Relaxed surfaces of Sr2AuP (R-3m)

Miller indices refer to the conventional cell with roughly a = 4.4 Å, c = 21.9 Å. A slab's termination, or an adsorbate's site, needn't be the most stable one. Unless it was free, the lattice is the bulk crystal's, which may come from another functional.

A (0001) slab (2 Au, 2 P and 4 Sr atoms), relaxed in RPBE:
8
Lattice="4.5718 0 0 0 7.9185 0 0 0 22.9073" pbc="T T F"
Au 0 0.085 7.865
Sr 2.286 6.706 9.867
Sr 0 2.541 9.956
P 2.286 1.32 11.454
P 0 5.279 11.454
Sr 0 0.098 12.951
Sr 2.286 3.852 13.04
Au 0 2.555 15.042

A (0001) slab with CO added as an adsorbate (4 Au, 1 C, 1 O, 4 P and 8 Sr atoms), relaxed in RPBE with the first 10 atoms held:
18
Lattice="4.5718 7.9185 0 -4.5718 7.9185 0 0 0 22.9073" pbc="T T F"
Au 0 0.085 6.615
Au 0 8.003 6.615
Sr -2.286 6.706 8.617
Sr 2.286 6.706 8.617
Sr 0 2.541 8.706
Sr 0 10.46 8.706
P 0 5.279 10.204
P -2.286 9.238 10.204
P 2.286 9.238 10.204
P 0 13.198 10.204
Sr -0.007 0.085 11.721
Sr -0.002 8.016 11.693
Sr -2.273 11.778 11.777
Sr 2.276 11.778 11.777
Au 0.001 2.609 13.794
Au 0.003 10.46 13.797
C 4.124 7.48 14.66
O 3.956 7.385 15.785

A (0001) slab with CO added as an adsorbate (4 Au, 1 C, 1 O, 4 P and 8 Sr atoms), relaxed in RPBE with the first 10 atoms held:
18
Lattice="4.5718 7.9185 0 -4.5718 7.9185 0 0 0 22.9073" pbc="T T F"
Au 0 0.085 6.615
Au 0 8.003 6.615
Sr -2.286 6.706 8.617
Sr 2.286 6.706 8.617
Sr 0 2.541 8.706
Sr 0 10.46 8.706
P 0 5.279 10.204
P -2.286 9.238 10.204
P 2.286 9.238 10.204
P 0 13.198 10.204
Sr 0.002 0.082 11.741
Sr 0.003 8.016 11.692
Sr -2.32 11.803 11.803
Sr 2.319 11.787 11.768
C -0.558 13.132 13.6
Au -0.036 2.581 13.794
Au -0.011 10.639 13.789
O 0.23 13.844 14.096

A (0001) slab with CO added as an adsorbate (4 Au, 1 C, 1 O, 4 P and 8 Sr atoms), relaxed in RPBE with the first 10 atoms held:
18
Lattice="4.5718 7.9185 0 -4.5718 7.9185 0 0 0 22.9073" pbc="T T F"
Au 0 0.085 6.615
Au 0 8.003 6.615
Sr -2.286 6.706 8.617
Sr 2.286 6.706 8.617
Sr 0 2.541 8.706
Sr 0 10.46 8.706
P 0 5.279 10.204
P -2.286 9.238 10.204
P 2.286 9.238 10.204
P 0 13.198 10.204
Sr -0.007 0.054 11.715
Sr 0.045 8.243 11.901
Sr -2.22 11.804 11.914
Sr 2.259 11.789 11.891
C -0.179 5.427 12.175
O 0.808 5.906 12.811
Au 0.025 2.336 13.806
Au 0.002 10.652 13.949
